Relaxed surfaces of Y4Li2InGe4 (C2/m)

Miller indices refer to the conventional cell with roughly a = 16.2 Å, b = 4.3 Å, c = 7.3 Å, beta = 107.8°. A slab's termination, or an adsorbate's site, needn't be the most stable one. Unless it was free, the lattice is the bulk crystal's, which may come from another functional.

A (001) slab (8 Ge, 2 In, 4 Li and 8 Y atoms), relaxed in r2SCAN:
22
Lattice="4.2545 0 0 2.1272 8.0014 0 0 0 27.4635" pbc="T T F"
Li 2.127 5.874 7.683
Y 2.127 2.52 7.826
Ge 4.254 0.548 7.891
Ge 4.254 4.522 8.737
Y 4.254 7.453 9.654
In 4.254 1.966 10.28
Y 2.127 4.556 10.823
Ge 2.127 7.371 11.855
Ge 4.254 3.608 12.669
Y 2.127 1.34 12.834
Li 4.254 6.247 12.893
Y 2.127 4.574 14.629
Li 2.127 7.668 14.571
Ge 4.254 2.306 14.795
Ge 4.254 6.544 15.609
Y 2.127 1.357 16.641
In 4.254 3.948 17.183
Y 2.127 6.462 17.809
Ge 4.254 1.391 18.727
Y 2.127 3.394 19.637
Ge 4.254 5.365 19.572
Li 2.127 0.04 19.781

A (311) slab (16 Ge, 4 In, 8 Li and 16 Y atoms), relaxed in r2SCAN:
44
Lattice="8.3472 0 0 1.3631 10.1435 0 0 0 25.1942" pbc="T T F"
Li 7.721 9.092 7.559
Ge 0.754 4.417 7.956
Ge 5.857 7.29 8.024
Y 3.137 6.282 8.111
Y 8.544 1.603 8.282
In 3.172 3.009 8.282
Y 6.224 4.412 8.693
Ge 5.621 1.387 8.758
Y 4.588 9.739 8.798
Li 8.341 6.752 9.032
Ge 1.777 8.842 8.97
Li 5.534 6.892 10.508
Ge 3.845 4.886 10.637
Ge 6.964 2.178 10.744
Y 7.669 9.294 10.797
Y 1.036 3.977 10.863
In 1.058 0.595 11.238
Y 4.07 1.995 11.485
Y 2.373 7.409 11.558
Ge 4.782 9.103 11.682
Ge 7.913 6.423 11.752
Li 6.194 4.414 11.976
Li 3.421 4.549 13.218
Ge 1.701 2.54 13.443
Ge 6.196 10.004 13.512
Y 7.241 1.554 13.636
Y 5.545 6.968 13.709
In 8.556 8.368 13.956
Y 8.579 4.986 14.332
Y 3.309 9.813 14.397
Ge 2.651 6.785 14.45
Ge 5.77 4.077 14.557
Li 4.081 2.071 14.686
Ge 7.838 0.121 16.224
Li 1.274 2.211 16.162
Ge 3.994 7.576 16.436
Y 6.39 9.368 16.397
Y 3.391 4.551 16.501
In 6.442 5.954 16.912
Y 1.071 7.36 16.912
Y 6.478 2.681 17.083
Ge 3.757 1.673 17.171
Ge 8.861 4.546 17.238
Li 3.257 10.015 17.635

A (100) slab (8 Ge, 2 In, 4 Li and 8 Y atoms), relaxed in r2SCAN with the first 9 atoms held:
22
Lattice="4.2545 0 0 0 7.1816 0 0 0 30.2132" pbc="T T F"
In 2.127 4.985 11.946
Ge 2.127 2.2 12.899
Y 0 0.048 13.198
Y 0 3.748 14.253
Ge 2.127 5.765 14.869
Li 2.127 1.281 15.344
Li 0 6.493 16.242
Ge 0 2.009 16.717
Y 2.127 4.026 17.333
Li 0 3.598 7.669
Li 2.127 1.579 8.503
Ge 2.127 4.239 9.092
Y 0 6.202 9.683
Y 0 2.723 10.668
Ge 2.127 0.583 10.983
Y 2.127 0.504 18.392
Ge 0 5.559 18.711
In 0 2.781 19.658
Ge 0 0.026 20.64
Y 2.127 5.038 20.988
Y 2.127 1.654 21.91
Ge 0 3.519 22.345

A (60-1) slab (16 Ge, 4 In, 8 Li and 16 Y atoms), relaxed in r2SCAN:
44
Lattice="4.2545 0 0 2.1272 20.8221 0 0 0 24.8233" pbc="T T F"
Li 2.127 16.809 7.54
Ge 2.127 10.221 7.883
Y 4.254 3.525 8.174
Y 4.254 12.244 8.295
Ge 2.127 14.285 8.423
In 2.127 5.9 8.456
Y 4.254 8.396 8.538
Y 2.127 20.272 8.499
Ge 4.254 18.283 8.669
Ge 2.127 1.551 8.845
Li 4.254 15.502 9.13
Ge 2.127 3.682 10.291
Li 2.127 10.366 10.414
Y 2.127 17.337 10.66
Ge 2.127 7.64 10.779
In 4.254 19.971 11.015
Y 4.254 5.591 11.115
Y 2.127 13.632 11.185
Y 4.254 1.742 11.302
Ge 4.254 11.559 11.51
Li 4.254 8.881 11.821
Ge 4.254 15.564 11.887
Ge 4.254 17.802 12.936
Li 2.127 3.663 13.002
Ge 2.127 0.985 13.313
Y 2.127 10.802 13.522
Y 2.127 19.735 13.638
Y 2.127 6.953 13.708
In 4.254 13.395 13.808
Ge 4.254 4.905 14.045
Y 2.127 16.03 14.163
Li 4.254 2.179 14.409
Ge 4.254 8.863 14.533
Li 4.254 17.865 15.694
Ge 4.254 10.993 15.978
Ge 4.254 15.084 16.154
Y 2.127 4.149 16.285
Y 2.127 13.095 16.325
In 4.254 6.644 16.368
Ge 2.127 19.081 16.401
Y 2.127 0.3 16.528
Y 2.127 9.019 16.649
Ge 4.254 2.323 16.941
Li 2.127 16.557 17.284
